Relaxed crystal structures

Ca2Hf3Ta2O13 (P1), relaxed in r2SCAN:
{"group": "P1", "cell": {"a": 6.109, "b": 6.241, "c": 6.364, "alpha": 101.24, "beta": 98.3, "gamma": 100.24}, "sites": [["Ca", "1a", 0.429, 0.714, 0.857], ["Ca", "1a", 0.7051, 0.8926, 0.4249], ["Hf", "1a", 0.8615, 0.4568, 0.6634], ["Hf", "1a", 0.2947, 0.1674, 0.6154], ["Hf", "1a", 0.6244, 0.3017, 0.1382], ["Ta", "1a", 0.9849, 0.9944, 0.981], ["Ta", "1a", 0.1573, 0.6331, 0.2863], ["O", "1a", 0.5757, 0.2386, 0.4394], ["O", "1a", 0.979, 0.312, 0.1182], ["O", "1a", 0.4234, 0.5595, 0.1969], ["O", "1a", 0.0977, 0.9617, 0.2935], ["O", "1a", 0.1828, 0.4508, 0.5486], ["O", "1a", 0.3048, 0.0883, 0.9429], ["O", "1a", 0.7817, 0.7701, 0.7398], ["O", "1a", 0.3576, 0.8503, 0.5485], ["O", "1a", 0.5903, 0.3811, 0.8343], ["O", "1a", 0.8484, 0.5793, 0.3698], ["O", "1a", 0.691, 0.9815, 0.0886], ["O", "1a", 0.9671, 0.1547, 0.7072], ["O", "1a", 0.0736, 0.671, 0.9713]]}

CaTa2O6 (Pmmn), relaxed in r2SCAN:
{"group": "Pmmn", "origin": 1, "cell": {"a": 3.294, "b": 11.245, "c": 5.645}, "sites": [["Ca", "2a", 0, 0, 0.3472], ["Ta", "4e", 0, 0.3546, 0.1584], ["O", "4e", 0, 0.1709, 0.661], ["O", "4e", 0, 0.1765, 0.1004], ["O", "2b", 0, 0.5, 0.3791], ["O", "2b", 0, 0.5, -0.0456]]}

SrPa2O6 (Immm), no spin, relaxed in r2SCAN:
{"group": "Immm", "cell": {"a": 3.896, "b": 5.542, "c": 11.314}, "sites": [["Sr", "2a", 0, 0, 0], ["Pa", "4i", 0, 0, 0.3354], ["O", "4h", 0, 0.221, 0.5], ["O", "8l", 0, 0.2667, 0.1779]]}

Ca2Hf3Ta2O13 (P1), relaxed in r2SCAN:
{"group": "P1", "cell": {"a": 7.799, "b": 6.566, "c": 5.227, "alpha": 63.62, "beta": 89.12, "gamma": 99.74}, "sites": [["Ca", "1a", 0, 0, 0], ["Ca", "1a", 0.4385, 0.2475, 0.8615], ["Ta", "1a", 0.143, 0.3931, 0.3441], ["Ta", "1a", 0.2893, 0.7869, 0.6513], ["Hf", "1a", 0.5858, 0.6432, 0.1528], ["Hf", "1a", 0.6893, 0.1004, 0.4495], ["Hf", "1a", 0.8593, 0.605, 0.6819], ["O", "1a", 0.2269, 0.122, 0.6081], ["O", "1a", 0.3585, 0.5836, 0.4721], ["O", "1a", 0.3451, 0.4905, 1.0267], ["O", "1a", 0.4859, 0.9137, 0.8345], ["O", "1a", 0.4548, 0.0177, 0.3258], ["O", "1a", 0.6793, 0.4116, 0.0342], ["O", "1a", 0.6761, 0.3821, 0.5329], ["O", "1a", 0.7405, 0.8241, 0.3352], ["O", "1a", 0.7887, 0.8529, 0.8054], ["O", "1a", 1.0079, 0.3779, 0.6644], ["O", "1a", 0.9542, 0.2155, 0.2695], ["O", "1a", 0.083, 0.6659, 0.9771], ["O", "1a", 0.0949, 0.8182, 0.4283]]}

Ca2Hf3Ta2O13 (P-1), relaxed in r2SCAN:
{"group": "P-1", "cell": {"a": 5.407, "b": 6.078, "c": 8.361, "alpha": 83.71, "beta": 87.74, "gamma": 68.48}, "sites": [["Ca", "2i", 0.2558, 0.4236, 0.8424], ["Hf", "1a", 0, 0, 0], ["Hf", "2i", 0.1805, 0.6867, 0.4338], ["Ta", "2i", 0.3877, 0.1953, 0.2575], ["O", "1b", 0, 0, 0.5], ["O", "2i", 0.0546, 0.7742, 0.2038], ["O", "2i", 0.0738, 0.3879, 0.3815], ["O", "2i", 0.1291, 0.2475, 0.0914], ["O", "2i", 0.3797, 0.7815, 0.9212], ["O", "2i", 0.4576, 0.6047, 0.6358], ["O", "2i", 0.4826, 0.8795, 0.3265]]}

Ca2Hf3Sb2O13 (P-1), no spin, relaxed in r2SCAN:
{"group": "P-1", "cell": {"a": 5.42, "b": 6.074, "c": 8.337, "alpha": 83.77, "beta": 87.38, "gamma": 69.33}, "sites": [["Ca", "2i", 0.2558, 0.4216, 0.845], ["Hf", "1a", 0, 0, 0], ["Hf", "2i", 0.1829, 0.6937, 0.4298], ["Sb", "2i", 0.3869, 0.1937, 0.2607], ["O", "1b", 0, 0, 0.5], ["O", "2i", 0.0499, 0.7731, 0.2027], ["O", "2i", 0.0834, 0.3828, 0.3884], ["O", "2i", 0.1271, 0.2489, 0.0929], ["O", "2i", 0.3795, 0.7851, 0.9232], ["O", "2i", 0.455, 0.606, 0.6378], ["O", "2i", 0.4807, 0.8675, 0.3287]]}

Ca2Hf3Ta2O13 (P1), relaxed in r2SCAN:
{"group": "P1", "cell": {"a": 8.152, "b": 6.355, "c": 5.174, "alpha": 63.96, "beta": 93.32, "gamma": 100.45}, "sites": [["Ca", "1a", 0.714, 0.143, 0.429], ["Ca", "1a", 0.8837, 0.5938, 0.6701], ["Ta", "1a", 1.0146, 1.0061, 0.9734], ["Ta", "1a", 0.6275, 0.696, 0.0993], ["Hf", "1a", 0.1655, 0.4641, 0.3175], ["Hf", "1a", 0.3042, 0.8404, 0.6386], ["Hf", "1a", 0.4555, 0.2963, 0.8532], ["O", "1a", 0.2348, 0.1358, 0.7075], ["O", "1a", 0.3531, 0.5755, 0.5405], ["O", "1a", 0.3868, 0.5517, 1.0338], ["O", "1a", 0.5226, 0.9787, 0.8389], ["O", "1a", 0.4309, 0.0745, 0.279], ["O", "1a", 0.671, 0.448, -0.003], ["O", "1a", 0.6295, 0.454, 0.4894], ["O", "1a", 0.7926, 0.896, 0.2422], ["O", "1a", 0.8179, 0.8599, 0.8151], ["O", "1a", 0.9635, 0.2951, 0.5966], ["O", "1a", 1.0724, 0.2369, 0.119], ["O", "1a", 0.0942, 0.7141, 0.9245], ["O", "1a", 0.1094, 0.7854, 0.351]]}
